Relaxed point defects in LuTaO4 (P2/c)

Each is one defect in a periodic cell, named by the atoms that it adds and removes. Nearby atoms may have rearranged, and its site needn't be the most stable one. Unless it was free, the lattice is the bulk crystal's, which may come from another functional.

O in place of one Ta atom (Lu16O65Ta15, charge +1, atomic moments summing to 1.7 μB), loosely relaxed in r2SCAN:
96
Lattice="0 10.8529 0 -10.1082 5.4265 0.0358 -1.0641 5.4265 10.4102" pbc="T T T"
O -1.326 3.079 0.018
O -1.361 8.493 0.049
O -6.387 13.913 0.049
O -3.82 5.014 0.498
O -3.877 10.437 0.51
O -8.903 15.836 0.514
O -8.562 10.495 0.608
Ta -2.633 3.81 1.301
Lu -10.188 6.69 1.322
Lu -5.239 6.688 1.327
Ta -2.688 9.238 1.317
O -7.708 9.738 1.328
Lu -5.144 12.204 1.258
Ta -7.715 14.64 1.327
Lu -0.178 6.779 1.36
O -6.841 10.486 2.047
O -6.525 4.983 2.137
O -1.444 5.011 2.108
O -1.501 10.44 2.121
O -1.588 2.37 2.632
O -1.632 7.819 2.645
O -3.994 8.507 2.604
O -6.668 13.206 2.624
O -9.043 13.913 2.606
O -3.958 13.919 2.571
O -9.091 8.325 2.677
O -6.618 7.761 2.81
O -4.123 5.864 3.099
O -9.207 11.297 3.119
O -4.208 11.303 3.086
O -9.174 16.673 3.135
Lu -0.418 4.183 3.919
Ta -2.95 7.067 3.921
Lu -5.497 9.529 3.942
Lu -0.415 9.594 3.91
Ta -7.987 12.489 3.911
Ta -2.945 12.467 3.892
Lu -5.445 15.01 3.922
Ta -8.004 7.038 3.972
O -1.751 5.862 4.712
O -6.79 11.258 4.673
O -1.773 11.274 4.727
O -6.792 16.667 4.759
O -4.27 7.792 5.186
O -1.888 8.475 5.241
O -9.302 13.218 5.188
O -4.243 13.196 5.181
O -6.926 13.889 5.222
O -1.89 13.901 5.221
O -9.314 7.776 5.251
O -6.947 8.456 5.307
O -9.435 10.412 5.722
O -4.396 10.394 5.694
O -9.441 15.843 5.737
O -4.378 15.831 5.71
Lu -5.721 6.682 6.532
Ta -3.193 9.217 6.515
Lu -10.771 12.108 6.533
Lu -5.706 12.093 6.506
Lu -0.677 12.089 6.529
Ta -8.228 14.632 6.507
Ta -3.192 14.628 6.515
Ta -8.264 9.206 6.559
O -2.007 4.979 7.319
O -7.051 10.416 7.325
O -1.99 10.393 7.338
O -7.056 15.839 7.338
O -2.116 7.79 7.842
O -4.496 8.478 7.79
O -7.182 13.204 7.814
O -2.141 13.196 7.848
O -9.548 13.883 7.757
O -4.494 13.902 7.809
O -9.566 19.311 7.841
O -7.191 7.791 7.876
O -9.693 11.235 8.296
O -4.611 11.275 8.304
O -4.635 16.717 8.316
O -9.703 16.681 8.397
Ta -3.435 7.066 9.109
Lu -5.972 9.596 9.119
Ta -8.498 12.467 9.096
Ta -3.438 12.468 9.139
Lu -10.995 14.949 9.126
Lu -5.966 15.037 9.108
Lu -0.939 15.01 9.106
Ta -8.506 17.915 9.153
O -2.263 5.863 9.929
O -7.319 11.25 9.928
O -2.176 11.302 9.944
O -7.28 16.726 9.941
O -9.878 13.189 10.253
O -4.754 7.82 10.383
O -4.796 13.222 10.398
O -7.395 13.755 10.388
O -9.827 18.634 10.439

O in place of one Ta atom (Lu16O65Ta15, charge +3), loosely relaxed in r2SCAN:
96
Lattice="0 10.8529 0 -10.1082 5.4265 0.0358 -1.0641 5.4265 10.4102" pbc="T T T"
O -1.303 3.058 0.046
O -1.371 8.48 0.075
O -6.382 13.901 0.06
O -8.893 5 0.509
O -3.807 5.039 0.475
O -3.882 10.451 0.508
O -8.554 10.463 0.639
Lu -5.129 12.227 1.247
Ta -2.626 3.833 1.286
Lu -10.166 6.72 1.332
Lu -5.255 6.71 1.32
Ta -2.689 9.261 1.327
O -7.723 9.727 1.336
Ta -7.713 14.646 1.323
Lu -0.19 6.798 1.366
O -6.876 10.452 2.032
O -6.523 4.991 2.132
O -1.439 5.024 2.108
O -1.514 10.464 2.14
O -3.94 13.911 2.544
O -4.004 8.491 2.58
O -6.658 13.211 2.636
O -9.037 13.903 2.592
O -1.594 2.388 2.655
O -1.635 7.837 2.664
O -9.096 8.311 2.677
O -6.628 7.762 2.819
O -4.117 5.853 3.085
O -9.194 11.29 3.104
O -4.217 11.297 3.087
O -9.154 16.632 3.13
Lu -0.399 4.157 3.909
Ta -2.95 7.052 3.92
Lu -0.413 9.583 3.912
Ta -7.99 12.498 3.911
Ta -2.951 12.461 3.899
Lu -5.445 15.009 3.915
Ta -8.034 7.056 3.954
Lu -5.489 9.51 3.952
O -1.753 5.841 4.712
O -6.79 11.247 4.654
O -1.783 11.259 4.738
O -6.794 16.67 4.746
O -9.325 7.795 5.249
O -4.273 7.796 5.168
O -9.306 13.236 5.169
O -4.251 13.214 5.155
O -6.918 13.88 5.236
O -1.886 13.883 5.242
O -6.949 8.449 5.319
O -1.883 8.457 5.26
O -9.423 10.428 5.72
O -4.386 10.408 5.691
O -4.376 15.843 5.704
O -9.445 15.862 5.741
Lu -5.723 6.689 6.535
Ta -3.187 9.215 6.513
Lu -10.767 12.113 6.528
Lu -5.706 12.107 6.494
Lu -0.676 12.104 6.541
Ta -8.231 14.64 6.5
Ta -3.189 14.64 6.514
Ta -8.26 9.209 6.562
O -2.006 4.99 7.329
O -7.054 10.436 7.323
O -2.003 10.41 7.342
O -7.069 15.855 7.338
O -9.542 13.873 7.742
O -4.494 8.46 7.766
O -7.171 13.227 7.818
O -4.497 13.882 7.784
O -9.573 19.298 7.83
O -7.186 7.809 7.894
O -2.111 7.796 7.86
O -2.14 13.214 7.877
O -9.685 11.235 8.308
O -4.604 11.259 8.294
O -4.638 16.701 8.319
O -9.704 16.67 8.42
Ta -3.433 7.045 9.111
Lu -5.971 9.575 9.108
Ta -8.471 12.486 9.11
Ta -3.438 12.459 9.138
Lu -11.006 14.939 9.112
Lu -5.99 15.017 9.121
Lu -0.944 15.003 9.116
Ta -8.508 17.925 9.157
O -7.337 11.206 9.932
O -2.175 11.289 9.948
O -2.269 16.701 9.946
O -7.302 16.715 9.964
O -9.874 13.201 10.234
O -4.744 7.839 10.365
O -4.789 13.245 10.377
O -7.388 13.723 10.383
O -9.832 18.64 10.434

O in place of one Ta atom (Lu16O65Ta15, charge -1), loosely relaxed in r2SCAN:
96
Lattice="0 10.8529 0 -10.1082 5.4265 0.0358 -1.0641 5.4265 10.4102" pbc="T T T"
O -3.654 7.771 0.029
O -1.316 8.513 0.022
O -8.755 13.201 0.042
O -6.394 13.917 0.047
O -3.847 5.013 0.493
O -3.873 10.417 0.518
O -8.904 15.847 0.524
O -8.56 10.456 0.624
Ta -2.675 3.812 1.31
Lu -5.285 6.759 1.283
Ta -2.646 9.239 1.309
O -7.707 9.687 1.327
Lu -5.162 12.185 1.263
Ta -7.715 14.655 1.329
Lu -10.143 6.76 1.371
Lu -0.157 6.759 1.353
O -6.848 10.452 2.027
O -6.522 4.993 2.127
O -1.447 4.991 2.099
O -1.471 10.438 2.125
O -1.671 2.344 2.585
O -1.605 7.801 2.622
O -3.933 8.549 2.628
O -6.676 13.198 2.61
O -9.035 13.915 2.607
O -4.006 13.939 2.594
O -9.106 8.353 2.73
O -6.53 7.763 2.819
O -4.114 5.887 3.082
O -9.211 11.302 3.115
O -4.228 11.311 3.089
O -9.136 16.665 3.139
Ta -7.968 7.117 3.903
Ta -2.935 7.067 3.914
Lu -5.507 9.501 3.91
Lu -10.488 9.559 3.916
Ta -7.984 12.485 3.906
Ta -2.967 12.473 3.891
Lu -10.502 15.031 3.943
Lu -5.468 15.06 3.92
O -1.739 5.873 4.712
O -6.783 11.255 4.658
O -1.768 11.292 4.715
O -6.838 16.666 4.781
O -4.254 7.763 5.209
O -1.885 8.497 5.218
O -9.293 13.203 5.187
O -4.244 13.189 5.21
O -6.918 13.88 5.205
O -1.893 13.909 5.198
O -9.274 7.755 5.309
O -6.936 8.469 5.307
O -9.424 10.397 5.697
O -4.391 10.381 5.689
O -4.386 15.819 5.718
O -9.482 15.805 5.769
Lu -5.75 6.666 6.522
Ta -3.193 9.202 6.514
Lu -10.743 12.093 6.543
Lu -5.725 12.078 6.508
Ta -8.214 14.622 6.503
Ta -3.191 14.618 6.514
Ta -8.278 9.196 6.562
Lu -10.769 17.504 6.558
O -2 4.968 7.314
O -7.012 10.378 7.3
O -1.997 10.383 7.342
O -7.066 15.819 7.369
O -2.132 7.762 7.818
O -4.499 8.499 7.814
O -7.221 13.18 7.758
O -2.141 13.19 7.818
O -9.557 13.899 7.761
O -4.489 13.909 7.831
O -7.199 7.775 7.877
O -9.573 19.31 7.862
O -9.653 11.241 8.284
O -4.615 11.292 8.314
O -4.646 16.726 8.32
O -9.709 16.682 8.41
Ta -3.449 7.068 9.116
Lu -5.989 9.607 9.123
Ta -3.417 12.473 9.137
Lu -6.002 14.982 9.149
Lu -11.025 20.488 9.145
Ta -8.529 12.546 9.162
Lu -10.989 14.93 9.152
Ta -8.509 17.913 9.159
O -2.27 5.888 9.948
O -7.352 11.248 9.922
O -2.152 11.312 9.938
O -7.276 16.731 9.944
O -9.965 13.194 10.244
O -7.39 13.785 10.339
O -4.78 7.804 10.405
O -2.452 8.55 10.399

O in place of one Ta atom (Lu16O65Ta15, charge -3), loosely relaxed in r2SCAN:
96
Lattice="0 10.8529 0 -10.1082 5.4265 0.0358 -1.0641 5.4265 10.4102" pbc="T T T"
O -3.596 7.72 0.124
O -6.405 13.87 0.104
O -3.899 4.992 0.511
O -8.907 5.053 0.54
O -8.574 10.837 0.475
O -3.862 10.407 0.551
Lu -5.312 6.761 1.247
Ta -2.689 3.8 1.288
Ta -2.63 9.225 1.329
O -7.709 10 1.32
Lu -5.201 12.181 1.285
Ta -7.713 14.7 1.328
Lu -10.114 6.763 1.408
Lu -10.226 12.18 1.369
O -1.456 4.978 2.069
O -6.521 5.051 2.119
O -1.42 10.417 2.107
O -6.847 10.828 2.173
O -1.726 2.29 2.492
O -1.6 7.793 2.606
O -9.022 13.871 2.553
O -3.987 13.986 2.646
O -3.905 8.614 2.708
O -6.618 13.343 2.674
O -6.529 7.804 2.816
O -9.198 8.264 2.815
O -4.134 5.928 3.083
O -4.231 11.34 3.105
O -9.052 16.578 3.127
O -9.282 11.32 3.161
Lu -5.583 9.566 3.841
Ta -7.926 12.43 3.846
Ta -7.984 7.129 3.89
Ta -2.941 7.084 3.919
Lu -10.495 9.591 3.89
Ta -2.961 12.485 3.884
Lu -10.474 14.993 3.914
Lu -5.503 15.09 3.91
O -1.746 5.881 4.711
O -1.743 11.293 4.675
O -6.802 11.249 4.756
O -6.829 16.669 4.784
O -1.893 13.922 5.148
O -1.883 8.524 5.182
O -9.255 13.145 5.159
O -6.911 13.871 5.18
O -4.211 7.677 5.291
O -6.916 8.465 5.298
O -4.216 13.125 5.269
O -9.207 7.644 5.4
O -9.442 10.319 5.711
O -4.402 10.326 5.674
O -9.49 15.738 5.742
O -4.403 15.77 5.733
Lu -5.776 6.639 6.528
Ta -3.193 9.167 6.514
Lu -5.719 12.024 6.527
Lu -0.665 12.024 6.501
Lu -10.713 12.065 6.538
Ta -8.216 14.563 6.481
Ta -3.192 14.579 6.515
Ta -8.276 9.135 6.586
O -1.98 4.914 7.298
O -7.001 10.309 7.322
O -1.983 10.324 7.356
O -7.049 15.744 7.355
O -2.175 7.674 7.734
O -7.291 13.066 7.661
O -4.503 8.523 7.846
O -2.174 13.12 7.754
O -9.578 13.892 7.767
O -7.241 7.715 7.905
O -4.492 13.922 7.881
O -9.582 19.298 7.887
O -9.664 11.242 8.283
O -9.69 16.675 8.306
O -4.637 16.732 8.32
O -4.642 11.292 8.356
Ta -3.442 7.084 9.109
Ta -3.425 12.484 9.144
Lu -6.021 9.565 9.152
Ta -8.507 12.556 9.177
Lu -10.91 14.996 9.222
Lu -5.997 15.019 9.178
Ta -8.569 17.854 9.221
Lu -10.987 20.518 9.158
O -2.247 5.93 9.948
O -7.442 11.149 9.941
O -2.153 11.341 9.925
O -7.208 16.749 9.903
O -9.963 13.233 10.249
O -7.291 13.687 10.249
O -2.479 8.616 10.318
O -4.784 7.795 10.421
O -2.397 13.986 10.382
O -9.875 18.772 10.391

O in place of one Ta atom (Lu16O65Ta15, charge -5), loosely relaxed in r2SCAN:
96
Lattice="0 10.8529 0 -10.1082 5.4265 0.0358 -1.0641 5.4265 10.4102" pbc="T T T"
O -3.679 2.321 0.091
O -8.739 11.041 0.095
O -6.429 13.825 0.103
O -3.605 7.686 0.201
O -3.98 4.931 0.525
O -3.942 10.35 0.546
O -8.952 5.113 0.555
Lu -5.341 6.752 1.219
Ta -2.678 3.825 1.271
Lu -10.179 6.802 1.28
Ta -2.658 9.237 1.334
Lu -5.284 12.121 1.283
Lu -10.209 12.213 1.252
Ta -7.684 14.771 1.279
O -1.493 5.088 1.99
O -1.455 10.492 2.027
O -8.768 8.391 2.054
O -6.67 5.227 2.208
O -6.756 11.053 2.486
O -1.538 2.459 2.582
O -1.574 7.854 2.577
O -6.502 13.526 2.618
O -8.916 13.981 2.569
O -3.837 8.743 2.831
O -3.839 14.105 2.76
O -6.338 7.821 2.852
O -4.131 6.007 3.058
O -4.119 11.434 3.069
O -9.326 11.458 3.074
O -9.231 16.821 3.138
O -8.683 8.893 3.434
Ta -7.749 12.335 3.682
Lu -0.498 4.345 3.825
Ta -7.852 7.098 3.82
Lu -5.679 9.693 3.82
Lu -10.483 15.032 3.817
Ta -2.951 7.164 3.917
Ta -2.886 12.554 3.892
Lu -5.499 15.142 3.876
O -1.692 11.315 4.63
O -1.73 5.949 4.695
O -6.804 16.67 4.787
O -6.917 11.209 4.948
O -1.871 8.596 5.131
O -6.829 13.828 5.121
O -9.143 13.012 5.186
O -1.838 13.959 5.174
O -4.122 7.576 5.406
O -6.81 8.422 5.352
O -4.115 13.025 5.354
O -9.035 7.463 5.468
O -9.466 15.643 5.617
O -4.416 10.282 5.673
O -4.399 15.707 5.714
O -9.512 10.181 5.754
Ta -8.229 14.469 6.381
Ta -3.173 9.152 6.507
Lu -10.645 12.039 6.521
Lu -5.74 11.987 6.535
Ta -3.185 14.554 6.534
Lu -10.732 17.45 6.476
Lu -5.832 6.632 6.561
Ta -8.268 9.01 6.592
O -1.978 4.899 7.292
O -1.966 10.318 7.332
O -7.018 15.662 7.263
O -7.048 10.26 7.365
O -2.195 7.633 7.674
O -7.26 13.054 7.689
O -2.202 13.067 7.736
O -9.575 13.832 7.706
O -7.262 7.676 7.94
O -4.471 8.577 7.917
O -4.489 13.97 7.933
O -9.638 19.196 7.888
O -9.569 16.578 8.046
O -9.648 11.192 8.279
O -4.673 16.757 8.34
O -4.73 11.319 8.394
Ta -3.455 7.108 9.088
Lu -6.096 9.493 9.134
Ta -8.519 12.531 9.142
Ta -3.483 12.504 9.14
Lu -6.074 15.023 9.134
Lu -10.99 20.521 9.149
Lu -10.858 15.08 9.201
Ta -8.764 17.709 9.307
O -2.267 5.912 9.882
O -2.289 11.298 9.894
O -7.248 16.713 9.898
O -7.516 11.093 9.996
O -10.001 13.225 10.113
O -2.437 8.585 10.333
O -7.333 13.669 10.26
O -2.433 13.991 10.354
O -9.918 18.933 10.39

O in place of one Ta atom (Lu16O65Ta15, charge -7), loosely relaxed in r2SCAN:
96
Lattice="0 10.8529 0 -10.1082 5.4265 0.0358 -1.0641 5.4265 10.4102" pbc="T T T"
O -3.749 2.338 0.053
O -8.707 11.029 0.087
O -6.476 13.838 0.055
O -3.604 7.68 0.195
O -3.98 4.918 0.548
O -8.916 5.101 0.484
O -3.939 10.357 0.555
Lu -5.354 6.784 1.196
Lu -5.319 12.093 1.245
Ta -2.674 3.794 1.298
Lu -10.145 6.729 1.334
Ta -2.684 9.203 1.347
Lu -10.153 12.145 1.278
Ta -7.713 14.753 1.263
O -1.394 4.928 2.031
O -6.551 5.151 2.026
O -1.387 10.36 2.011
O -1.873 2.113 2.249
O -1.594 7.775 2.522
O -6.81 11.075 2.467
O -8.924 13.897 2.529
O -6.479 13.526 2.588
O -6.523 7.869 2.722
O -9.397 8.193 2.661
O -3.873 8.724 2.837
O -3.829 14.177 2.857
O -4.162 6.054 3.038
O -4.219 11.401 3.072
O -9.295 11.456 3.101
O -9.059 16.644 3.093
Ta -7.711 12.379 3.68
Ta -7.993 7.294 3.841
Ta -2.946 12.509 3.826
Lu -10.423 14.992 3.81
Lu -5.554 15.218 3.818
Ta -2.906 7.112 3.916
Lu -10.247 9.713 3.931
Lu -5.82 9.68 3.86
O -8.109 9.325 4.345
O -1.69 11.298 4.55
O -1.695 5.894 4.647
O -6.848 5.873 4.672
O -6.759 11.399 4.956
O -6.911 13.948 5.031
O -1.847 8.58 5.1
O -1.826 13.924 5.087
O -9.174 13.044 5.172
O -4.113 12.974 5.37
O -4.009 7.476 5.466
O -6.528 8.278 5.512
O -9.103 18.281 5.502
O -9.522 15.652 5.645
O -4.412 10.246 5.668
O -4.416 15.662 5.671
O -9.616 10.259 5.979
Ta -8.172 9.045 6.448
Lu -0.696 11.996 6.398
Ta -8.248 14.489 6.362
Ta -3.166 14.522 6.45
Lu -5.812 6.545 6.51
Ta -3.181 9.113 6.49
Lu -10.686 12.06 6.507
Lu -5.661 12.004 6.632
O -2.029 4.892 7.27
O -7.015 10.275 7.333
O -1.98 10.304 7.316
O -7.034 15.659 7.254
O -7.295 13.054 7.625
O -2.194 7.629 7.682
O -2.182 13.081 7.714
O -9.583 13.893 7.739
O -7.263 7.656 7.898
O -4.463 8.59 7.913
O -4.506 13.921 7.87
O -9.546 19.291 7.902
O -9.633 16.64 8.034
O -9.746 11.319 8.35
O -4.658 16.747 8.342
O -4.688 11.299 8.45
Ta -3.458 7.129 9.1
Lu -6.086 9.495 9.136
Ta -3.447 12.537 9.146
Ta -8.544 12.596 9.138
Lu -6.043 15.068 9.114
Lu -10.985 20.528 9.094
Lu -10.859 15.095 9.222
Ta -8.761 17.78 9.229
O -7.25 16.736 9.845
O -2.264 5.944 9.884
O -7.464 11.18 9.89
O -2.261 11.34 9.913
O -2.499 8.653 10.243
O -9.96 13.301 10.232
O -7.305 13.736 10.223
O -2.487 14.047 10.277
O -9.97 18.91 10.363

O in place of one Ta atom (Lu16O65Ta15, charge -2, atomic moments summing to 0.9 μB), loosely relaxed in r2SCAN:
96
Lattice="0 10.8529 0 -10.1082 5.4265 0.0358 -1.0641 5.4265 10.4102" pbc="T T T"
O -1.305 8.529 0.008
O -3.613 7.747 0.07
O -6.391 13.899 0.065
O -3.865 5.006 0.495
O -3.867 10.41 0.525
O -8.912 15.856 0.534
O -8.6 10.554 0.609
Ta -2.685 3.808 1.306
Lu -5.304 6.757 1.263
Ta -2.634 9.234 1.312
O -7.713 9.787 1.327
Lu -5.182 12.185 1.266
Ta -7.715 14.667 1.328
Lu -10.124 6.759 1.391
Lu -0.138 6.758 1.352
O -6.82 10.55 2.041
O -6.516 5.002 2.121
O -1.454 4.985 2.094
O -1.454 10.432 2.122
O -1.709 2.32 2.546
O -1.6 7.796 2.614
O -6.668 13.234 2.627
O -9.037 13.9 2.591
O -4.015 13.956 2.61
O -3.917 8.572 2.654
O -6.527 7.765 2.818
O -9.16 8.299 2.785
O -4.118 5.901 3.082
O -9.228 11.312 3.139
O -4.238 11.32 3.091
O -9.094 16.61 3.136
Ta -7.995 7.133 3.886
Ta -2.937 7.074 3.913
Lu -5.528 9.505 3.891
Lu -10.489 9.565 3.905
Ta -7.979 12.483 3.899
Ta -2.975 12.476 3.887
Lu -10.493 15.028 3.937
Lu -5.49 15.079 3.92
O -1.741 5.883 4.716
O -6.787 11.259 4.671
O -1.764 11.298 4.704
O -6.838 16.671 4.783
O -4.246 7.743 5.229
O -1.886 8.509 5.207
O -9.29 13.197 5.184
O -4.24 13.175 5.23
O -6.921 13.886 5.194
O -1.895 13.917 5.179
O -6.932 8.476 5.299
O -9.248 7.716 5.363
O -9.43 10.377 5.696
O -4.392 10.368 5.682
O -4.39 15.807 5.721
O -9.493 15.787 5.768
Lu -5.763 6.657 6.514
Ta -3.193 9.194 6.515
Lu -5.725 12.059 6.506
Ta -8.215 14.611 6.5
Ta -3.192 14.608 6.514
Ta -8.277 9.185 6.564
Lu -10.728 12.085 6.553
Lu -10.767 17.486 6.558
O -1.995 4.956 7.308
O -7 10.36 7.298
O -1.994 10.369 7.347
O -7.061 15.801 7.369
O -7.245 13.14 7.7
O -2.139 7.743 7.799
O -4.498 8.51 7.824
O -2.145 13.175 7.797
O -9.559 13.904 7.766
O -7.203 7.769 7.879
O -4.488 13.916 7.851
O -9.571 19.315 7.873
O -9.653 11.244 8.283
O -4.62 11.297 8.325
O -4.642 16.735 8.315
O -9.705 16.686 8.394
Ta -3.447 7.074 9.117
Lu -5.999 9.601 9.13
Ta -3.409 12.475 9.141
Lu -11.002 20.506 9.146
Ta -8.498 12.559 9.178
Lu -10.964 14.933 9.172
Lu -6.003 14.989 9.16
Ta -8.513 17.909 9.166
O -2.265 5.902 9.948
O -7.398 11.184 9.929
O -2.145 11.321 9.937
O -7.261 16.74 9.923
O -9.966 13.195 10.245
O -7.331 13.724 10.282
O -4.785 7.798 10.414
O -2.466 8.574 10.375
O -9.826 18.663 10.436

O in place of one Ta atom (Lu16O65Ta15, charge -4, atomic moments summing to 0.9 μB), loosely relaxed in r2SCAN:
96
Lattice="0 10.8529 0 -10.1082 5.4265 0.0358 -1.0641 5.4265 10.4102" pbc="T T T"
O -3.689 2.339 0.052
O -8.728 11.02 0.097
O -6.421 13.812 0.103
O -3.617 7.695 0.155
O -3.975 4.94 0.523
O -8.942 5.102 0.557
O -3.911 10.36 0.55
Lu -5.322 6.737 1.241
Lu -10.203 6.783 1.218
Ta -2.672 3.831 1.271
Ta -2.642 9.224 1.324
Lu -5.272 12.109 1.291
Lu -10.2 12.201 1.251
Ta -7.663 14.776 1.284
O -1.559 5.119 2.04
O -1.431 10.471 2.032
O -9.334 8.835 2.097
O -6.632 5.185 2.251
O -6.755 11.023 2.495
O -1.562 2.43 2.553
O -1.575 7.86 2.587
O -6.502 13.489 2.63
O -8.905 14.003 2.576
O -3.855 14.058 2.714
O -6.478 7.818 2.804
O -3.894 8.667 2.759
O -4.15 5.976 3.089
O -4.104 11.386 3.074
O -9.325 11.463 3.091
O -9.162 16.961 3.055
O -8.674 8.883 3.296
Ta -7.748 12.336 3.703
Lu -5.654 9.698 3.809
Lu -10.473 15.02 3.826
Lu -0.506 4.387 3.859
Ta -2.956 7.149 3.906
Ta -2.878 12.533 3.876
Lu -5.444 15.066 3.902
Ta -7.767 6.997 3.953
O -1.669 11.315 4.626
O -1.736 5.959 4.718
O -6.736 16.602 4.86
O -6.907 11.203 4.956
O -1.882 8.609 5.115
O -6.832 13.814 5.146
O -9.16 13.048 5.181
O -1.837 13.951 5.167
O -6.839 8.423 5.317
O -4.137 13.063 5.298
O -9.095 7.555 5.369
O -4.135 7.597 5.376
O -9.395 15.7 5.573
O -4.411 10.299 5.667
O -4.37 15.722 5.736
O -9.498 10.221 5.765
Ta -8.22 14.486 6.4
Ta -3.176 9.157 6.495
Lu -5.722 12.004 6.542
Lu -10.642 12.055 6.538
Ta -3.168 14.549 6.537
Lu -10.732 17.465 6.474
Lu -5.763 6.626 6.63
Ta -8.263 9.045 6.602
O -1.965 4.894 7.298
O -1.963 10.325 7.315
O -6.999 15.651 7.295
O -7.045 10.265 7.38
O -2.192 7.652 7.683
O -7.26 13.044 7.709
O -2.19 13.063 7.74
O -9.57 13.845 7.711
O -7.268 7.662 7.917
O -4.506 8.515 7.865
O -4.499 13.918 7.898
O -9.628 19.207 7.868
O -9.567 16.587 8.037
O -9.65 11.204 8.3
O -4.704 11.273 8.38
O -4.639 16.712 8.362
Ta -3.451 7.106 9.088
Lu -6.078 9.48 9.148
Ta -3.48 12.479 9.131
Ta -8.502 12.522 9.166
Lu -6.049 14.988 9.163
Lu -10.853 15.083 9.188
Lu -10.98 20.503 9.15
Ta -8.743 17.696 9.311
O -2.262 5.901 9.877
O -2.286 11.28 9.906
O -7.233 16.699 9.902
O -7.513 11.081 10.024
O -9.972 13.244 10.156
O -2.422 8.572 10.347
O -7.329 13.66 10.292
O -2.427 13.972 10.355
O -9.905 18.914 10.389

O in place of one Ta atom (Lu16O65Ta15, charge -6, atomic moments summing to 0.9 μB), loosely relaxed in r2SCAN:
96
Lattice="0 10.8529 0 -10.1082 5.4265 0.0358 -1.0641 5.4265 10.4102" pbc="T T T"
O -3.738 2.355 0.031
O -3.625 7.715 0.135
O -8.705 11.014 0.104
O -6.47 13.839 0.08
O -3.945 4.949 0.53
O -8.898 5.111 0.495
O -3.914 10.383 0.553
Lu -5.322 6.769 1.201
Ta -2.664 3.799 1.278
Lu -10.136 6.732 1.319
Ta -2.669 9.21 1.324
Lu -10.163 12.143 1.293
Lu -5.28 12.134 1.268
Ta -7.707 14.753 1.292
O -1.392 4.925 2.047
O -1.376 10.359 2.015
O -6.532 5.138 2.055
O -1.818 2.15 2.28
O -1.602 7.77 2.52
O -6.782 11.1 2.459
O -8.934 13.898 2.545
O -6.499 13.533 2.628
O -6.491 7.79 2.744
O -9.37 8.23 2.681
O -3.892 8.68 2.78
O -3.869 14.117 2.778
O -4.137 5.999 3.047
O -9.297 11.446 3.124
O -4.188 11.37 3.07
O -9.056 16.651 3.081
Ta -7.718 12.367 3.698
Lu -5.786 9.674 3.789
Ta -2.935 12.505 3.82
Lu -10.428 14.978 3.829
Lu -5.526 15.184 3.846
Ta -2.919 7.11 3.906
Ta -7.959 7.221 3.859
Lu -10.315 9.715 3.949
O -8.089 9.273 4.021
O -1.69 11.292 4.556
O -1.699 5.907 4.668
O -6.846 16.695 4.727
O -6.847 11.291 4.965
O -1.865 8.577 5.101
O -6.855 13.875 5.109
O -1.834 13.932 5.079
O -9.177 13.074 5.171
O -4.125 13.008 5.329
O -4.08 7.527 5.406
O -9.147 7.529 5.462
O -6.684 8.327 5.474
O -4.433 10.26 5.644
O -9.488 15.676 5.643
O -4.403 15.697 5.691
O -9.545 10.259 5.937
Lu -0.697 11.991 6.392
Ta -8.23 14.499 6.385
Lu -5.812 6.587 6.538
Ta -3.205 9.129 6.473
Lu -10.679 12.073 6.514
Ta -3.166 14.534 6.457
Ta -8.22 9.03 6.586
Lu -5.694 12.022 6.581
O -1.996 4.882 7.27
O -1.992 10.301 7.308
O -7.027 15.679 7.275
O -7.03 10.276 7.363
O -2.215 7.623 7.654
O -7.283 13.07 7.666
O -2.187 13.071 7.692
O -9.574 13.902 7.743
O -7.267 7.658 7.928
O -4.498 8.561 7.874
O -4.501 13.929 7.855
O -9.555 19.299 7.948
O -9.637 16.663 8.047
O -9.731 11.316 8.34
O -4.655 16.739 8.34
O -4.686 11.297 8.398
Ta -3.459 7.126 9.084
Ta -3.455 12.526 9.119
Lu -6.037 15.043 9.135
Lu -10.989 20.542 9.129
Lu -6.072 9.506 9.154
Ta -8.536 12.596 9.162
Lu -10.866 15.103 9.211
Ta -8.76 17.745 9.297
O -2.253 5.961 9.894
O -7.454 11.18 9.906
O -2.261 11.348 9.915
O -7.238 16.732 9.884
O -2.502 8.663 10.223
O -9.977 13.301 10.232
O -7.326 13.739 10.261
O -2.485 14.046 10.269
O -9.967 18.904 10.396
